Relaxed structures: CsRbNa2Cd2O4

Biaxial strain was applied to CsRbNa2Cd2O4 in the (001) plane. Positive strain is tensile. Indices refer to the conventional cell of the ordered crystal (C2). The atoms and the rest of the lattice relaxed, so that the only stress is the imposed one.

CsRbNa2Cd2O4 (C2), relaxed in r2SCAN (VASP):
{"group": "C2", "cell": {"a": 7.264, "b": 10.292, "c": 6.129, "beta": 125.83}, "sites": [["Cd", "2a", 0, 0.5068, 0], ["Cd", "2b", 0, 0.4926, 0.5], ["Cs", "2b", 0, 0.134, 0.5], ["Na", "2a", 0, 0.2288, 0], ["Na", "2b", 0, 0.7712, 0.5], ["O", "4c", 0.1743, 0.6221, 0.866], ["O", "4c", 0.1776, 0.3795, 0.3688], ["Rb", "2a", 0, 0.8636, 0]]}

CsRbNa2Cd2O4 (C2), -2.4% biaxial strain in the (001) plane, relaxed in r2SCAN (VASP):
{"group": "C2", "cell": {"a": 7.091, "b": 10.044, "c": 6.184, "beta": 124.3}, "sites": [["Cd", "2a", 0, 0.4921, 0], ["Cd", "2b", 0, 0.5075, 0.5], ["Cs", "2a", 0, 0.1325, 0], ["Na", "2a", 0, 0.7723, 0], ["Na", "2b", 0, 0.2276, 0.5], ["O", "4c", 0.1726, 0.6225, 0.3589], ["O", "4c", 0.1743, 0.3786, 0.8599], ["Rb", "2b", 0, 0.8657, 0.5]]}

CsRbNa2Cd2O4 (C2), -2.4% biaxial strain in the (001) plane, relaxed in PBEsol (VASP):
{"group": "C2", "cell": {"a": 7.159, "b": 9.955, "c": 6.173, "beta": 124.9}, "sites": [["Cd", "2a", 0, 0.4912, 0], ["Cd", "2b", 0, 0.5084, 0.5], ["Cs", "2a", 0, 0.1323, 0], ["Na", "2a", 0, 0.7728, 0], ["Na", "2b", 0, 0.227, 0.5], ["O", "4c", 0.1749, 0.6214, 0.3636], ["O", "4c", 0.1762, 0.3796, 0.8645], ["Rb", "2b", 0, 0.8664, 0.5]]}

CsRbNa2Cd2O4 (C2), -1.2% biaxial strain in the (001) plane, relaxed in r2SCAN (VASP):
{"group": "C2", "cell": {"a": 7.178, "b": 10.167, "c": 6.158, "beta": 125.11}, "sites": [["Cd", "2a", 0, 0.5069, 0], ["Cd", "2b", 0, 0.4926, 0.5], ["Cs", "2b", 0, 0.1334, 0.5], ["Na", "2a", 0, 0.2277, 0], ["Na", "2b", 0, 0.7722, 0.5], ["O", "4c", 0.1732, 0.6225, 0.8627], ["O", "4c", 0.1758, 0.379, 0.3646], ["Rb", "2a", 0, 0.8643, 0]]}

CsRbNa2Cd2O4 (C2), -1.2% biaxial strain in the (001) plane, relaxed in PBEsol (VASP):
{"group": "C2", "cell": {"a": 7.247, "b": 10.077, "c": 6.146, "beta": 125.74}, "sites": [["Cd", "2a", 0, 0.5076, 0], ["Cd", "2b", 0, 0.492, 0.5], ["Cs", "2b", 0, 0.1333, 0.5], ["Na", "2a", 0, 0.227, 0], ["Na", "2b", 0, 0.773, 0.5], ["O", "4c", 0.1754, 0.6214, 0.8677], ["O", "4c", 0.1776, 0.3798, 0.3694], ["Rb", "2a", 0, 0.8647, 0]]}

CsRbNa2Cd2O4 (C2), +1.2% biaxial strain in the (001) plane, relaxed in r2SCAN (VASP):
{"group": "C2", "cell": {"a": 7.352, "b": 10.414, "c": 6.118, "beta": 126.58}, "sites": [["Cd", "2a", 0, 0.5061, 0], ["Cd", "2b", 0, 0.4933, 0.5], ["Cs", "2b", 0, 0.1353, 0.5], ["Na", "2a", 0, 0.228, 0], ["Na", "2b", 0, 0.7722, 0.5], ["O", "4c", 0.1732, 0.6225, 0.8681], ["O", "4c", 0.1776, 0.3796, 0.3719], ["Rb", "2a", 0, 0.861, 0]]}

CsRbNa2Cd2O4 (C2), +1.2% biaxial strain in the (001) plane, relaxed in PBEsol (VASP):
{"group": "C2", "cell": {"a": 7.423, "b": 10.322, "c": 6.112, "beta": 127.21}, "sites": [["Cd", "2a", 0, 0.5067, 0], ["Cd", "2b", 0, 0.4929, 0.5], ["Cs", "2b", 0, 0.1353, 0.5], ["Na", "2a", 0, 0.2271, 0], ["Na", "2b", 0, 0.7732, 0.5], ["O", "4c", 0.1749, 0.6216, 0.873], ["O", "4c", 0.179, 0.3804, 0.3766], ["Rb", "2a", 0, 0.861, 0]]}

CsRbNa2Cd2O4 (C2), +2.4% biaxial strain in the (001) plane, relaxed in r2SCAN (VASP):
{"group": "C2", "cell": {"a": 7.44, "b": 10.538, "c": 6.107, "beta": 127.19}, "sites": [["Cd", "2a", 0, 0.4932, 0], ["Cd", "2b", 0, 0.5062, 0.5], ["Cs", "2a", 0, 0.1359, 0], ["Na", "2a", 0, 0.7715, 0], ["Na", "2b", 0, 0.2288, 0.5], ["O", "4c", 0.1727, 0.6223, 0.3698], ["O", "4c", 0.178, 0.38, 0.8744], ["Rb", "2b", 0, 0.8597, 0.5]]}

CsRbNa2Cd2O4 (C2), +2.4% biaxial strain in the (001) plane, relaxed in PBEsol (VASP):
{"group": "C2", "cell": {"a": 7.511, "b": 10.444, "c": 6.103, "beta": 127.86}, "sites": [["Cd", "2a", 0, 0.4931, 0], ["Cd", "2b", 0, 0.5065, 0.5], ["Cs", "2a", 0, 0.1361, 0], ["Na", "2a", 0, 0.7731, 0], ["Na", "2b", 0, 0.2274, 0.5], ["O", "4c", 0.174, 0.6217, 0.3745], ["O", "4c", 0.1791, 0.3806, 0.879], ["Rb", "2b", 0, 0.8591, 0.5]]}

CsRbNa2Cd2O4 (C2), +2.4% biaxial strain in the (001) plane, other dimensions held, relaxed in r2SCAN (VASP):
{"group": "C2", "cell": {"a": 7.44, "b": 10.538, "c": 6.181, "beta": 126.5}, "sites": [["Cd", "2a", 0, 0.5068, 0], ["Cd", "2b", 0, 0.4928, 0.5], ["Cs", "2b", 0, 0.1349, 0.5], ["Na", "2a", 0, 0.229, 0], ["Na", "2b", 0, 0.7712, 0.5], ["O", "4c", 0.1718, 0.6212, 0.8663], ["O", "4c", 0.176, 0.3809, 0.3697], ["Rb", "2a", 0, 0.8613, 0]]}

CsRbNa2Cd2O4 (C2), +2.4% biaxial strain in the (001) plane, other dimensions held, relaxed in PBEsol (VASP):
{"group": "C2", "cell": {"a": 7.511, "b": 10.444, "c": 6.179, "beta": 127.16}, "sites": [["Cd", "2a", 0, 0.4925, 0], ["Cd", "2b", 0, 0.5072, 0.5], ["Cs", "2a", 0, 0.1349, 0], ["Na", "2a", 0, 0.7726, 0], ["Na", "2b", 0, 0.2277, 0.5], ["O", "4c", 0.1732, 0.6203, 0.3711], ["O", "4c", 0.1771, 0.3816, 0.8742], ["Rb", "2b", 0, 0.8612, 0.5]]}
